Relaxed structures: Fm-3m Ag(100) on Fdd2 Sr3P4(010)

10 cells of Ag(100) on 2 of Sr3P4(010), with [011] along [001]; the film is strained by +1.1% and −1.1% in the plane and +0.0% along its normal. The learned potential PET-MAD placed the film on the substrate, for up to three pairs of terminations. DFT then relaxed up to 6 Å on each side of the interface, with the rest of the substrate held and the rest of the film rigid, and the same atoms of each slab alone.

The interface (Ag60P48Sr36), relaxed in r2SCAN+rVV10:
144
Lattice="5.837 0 0 0 14.2711 0 0 0 50.4" pbc="T T F"
Sr 5.723 0.204 6.876
P 2.808 1.28 6.854
Sr 2.804 7.339 6.876
P 5.727 8.416 6.854
P 1.488 4.746 8.067
P 4.407 11.881 8.067
P 1.476 2.476 8.166
P 4.395 9.612 8.166
Sr 4.351 3.476 8.354
Sr 1.432 10.611 8.354
P 2.854 5.839 9.504
P 5.773 12.974 9.504
Sr 5.805 7.068 9.614
Sr 2.886 14.204 9.614
Sr 1.475 3.547 11.098
Sr 4.394 10.682 11.098
P 4.332 2.248 11.201
P 1.413 9.384 11.201
Sr 5.815 0 12.535
P 2.909 1.151 12.515
Sr 2.897 7.136 12.535
P 5.828 8.287 12.515
P 5.828 5.984 12.554
P 2.909 13.12 12.554
P 1.404 4.876 13.871
P 4.322 12.012 13.871
Sr 4.386 3.6 13.953
Sr 1.467 10.736 13.953
Sr 2.927 0.033 15.455
P 5.782 1.308 15.537
Sr 0.008 7.168 15.455
P 2.863 8.444 15.537
P 4.368 2.417 16.854
Sr 1.438 3.568 16.873
P 4.368 4.719 16.893
P 1.45 9.552 16.854
Sr 4.356 10.703 16.873
P 1.45 11.854 16.893
P 5.782 5.827 18.21
P 2.863 12.963 18.21
Sr 2.927 7.103 18.292
Sr 0.008 14.238 18.292
Sr 4.386 3.535 19.794
Sr 1.467 10.671 19.794
P 1.404 2.259 19.876
P 4.322 9.395 19.876
Sr 2.897 0 21.212
P 5.828 1.151 21.193
P 2.909 5.984 21.232
Sr 5.815 7.136 21.212
P 2.909 8.287 21.193
P 5.828 13.12 21.232
P 4.322 4.876 22.549
P 1.404 12.012 22.549
Sr 1.467 3.6 22.631
Sr 4.386 10.736 22.631
Sr 0.008 0.033 24.133
Sr 2.927 7.168 24.133
P 2.863 1.308 24.215
P 5.782 8.444 24.215
P 1.45 2.417 25.532
P 4.368 9.552 25.532
Sr 4.356 3.568 25.551
P 1.45 4.719 25.571
Sr 1.438 10.703 25.551
P 4.368 11.854 25.571
P 2.876 5.828 26.889
P 5.79 12.955 26.902
Sr 2.915 14.218 26.948
Sr 0.008 7.099 26.962
P 4.321 2.21 28.449
Sr 1.444 3.536 28.411
P 1.416 9.364 28.511
Sr 4.363 10.687 28.466
P 0.015 6.064 29.848
P 2.89 1.2 29.863
P 5.83 8.304 29.918
P 2.92 13.231 29.886
Sr 5.814 0.094 29.995
Sr 2.901 7.177 30.032
Sr 4.274 3.711 31.004
Sr 1.31 10.912 31.032
P 1.31 4.823 31.192
P 4.234 12.121 31.37
Ag 0.025 7.916 33.277
Ag 2.827 13.523 33.273
Ag 5.753 13.488 33.29
Ag 5.819 2.042 33.371
Ag 2.878 2.07 33.377
Ag 5.83 5.042 33.404
Ag 2.853 5.107 33.384
Ag 2.954 7.915 33.395
Ag 3.076 10.691 33.51
Ag 0.049 10.675 33.699
Ag 4.345 3.565 35.321
Ag 1.427 0.668 35.359
Ag 4.339 0.692 35.392
Ag 1.442 3.547 35.395
Ag 1.441 6.441 35.447
Ag 4.39 6.414 35.376
Ag 1.51 12.168 35.449
Ag 1.531 9.237 35.467
Ag 4.414 9.217 35.512
Ag 4.386 12.171 35.526
Ag 2.908 2.142 37.434
Ag 5.819 2.134 37.419
Ag 2.921 4.975 37.438
Ag 5.824 4.966 37.437
Ag 0.015 7.821 37.483
Ag 2.94 7.811 37.487
Ag 0.035 10.701 37.477
Ag 2.932 10.695 37.48
Ag 0.013 13.58 37.476
Ag 2.913 13.58 37.484
Ag 1.466 0.705 39.506
Ag 4.384 0.705 39.506
Ag 1.466 3.559 39.506
Ag 4.384 3.559 39.506
Ag 1.466 6.413 39.506
Ag 4.384 6.413 39.506
Ag 1.466 9.268 39.506
Ag 4.384 9.268 39.506
Ag 1.466 12.122 39.506
Ag 4.384 12.122 39.506
Ag 0.004 2.13 41.553
Ag 2.923 2.13 41.553
Ag 0.004 4.984 41.553
Ag 2.923 4.984 41.553
Ag 0.004 7.838 41.553
Ag 2.923 7.838 41.553
Ag 0.004 10.692 41.553
Ag 2.923 10.692 41.553
Ag 0.004 13.547 41.553
Ag 2.923 13.547 41.553
Ag 1.463 0.704 43.561
Ag 4.381 0.704 43.561
Ag 1.463 3.559 43.561
Ag 4.381 3.559 43.561
Ag 1.463 6.413 43.561
Ag 4.381 6.413 43.561
Ag 1.463 9.267 43.561
Ag 4.381 9.267 43.561
Ag 1.463 12.121 43.561
Ag 4.381 12.121 43.561

The strained slab of Fm-3m Ag(100) alone (Ag60), relaxed in r2SCAN+rVV10:
60
Lattice="5.837 0 0 0 14.2711 0 0 0 24" pbc="T T F"
Ag 0.007 2.134 6.925
Ag 2.926 2.134 6.925
Ag 0.007 4.988 6.925
Ag 2.926 4.988 6.925
Ag 0.007 7.843 6.925
Ag 2.926 7.843 6.925
Ag 0.007 10.697 6.925
Ag 2.926 10.697 6.925
Ag 0.007 13.551 6.925
Ag 2.926 13.551 6.925
Ag 1.468 0.706 8.934
Ag 4.386 0.706 8.934
Ag 1.468 3.56 8.934
Ag 4.386 3.56 8.934
Ag 1.468 6.414 8.934
Ag 4.386 6.414 8.934
Ag 1.468 9.268 8.934
Ag 4.386 9.268 8.934
Ag 1.468 12.123 8.934
Ag 4.386 12.123 8.934
Ag 0.009 2.133 10.981
Ag 2.927 2.133 10.981
Ag 0.009 4.987 10.981
Ag 2.927 4.987 10.981
Ag 0.009 7.841 10.981
Ag 2.927 7.841 10.981
Ag 0.009 10.695 10.981
Ag 2.927 10.695 10.981
Ag 0.009 13.55 10.981
Ag 2.927 13.55 10.981
Ag 1.469 0.706 13.019
Ag 4.387 0.706 13.019
Ag 1.469 3.56 13.019
Ag 4.387 3.56 13.019
Ag 1.469 6.414 13.019
Ag 4.387 6.414 13.019
Ag 1.469 9.269 13.019
Ag 4.387 9.269 13.019
Ag 1.469 12.123 13.019
Ag 4.387 12.123 13.019
Ag 0.007 2.131 15.067
Ag 2.926 2.131 15.067
Ag 0.007 4.985 15.067
Ag 2.926 4.985 15.067
Ag 0.007 7.839 15.067
Ag 2.926 7.839 15.067
Ag 0.007 10.693 15.067
Ag 2.926 10.693 15.067
Ag 0.007 13.548 15.067
Ag 2.926 13.548 15.067
Ag 1.466 0.705 17.075
Ag 4.384 0.705 17.075
Ag 1.466 3.559 17.075
Ag 4.384 3.559 17.075
Ag 1.466 6.414 17.075
Ag 4.384 6.414 17.075
Ag 1.466 9.268 17.075
Ag 4.384 9.268 17.075
Ag 1.466 12.122 17.075
Ag 4.384 12.122 17.075
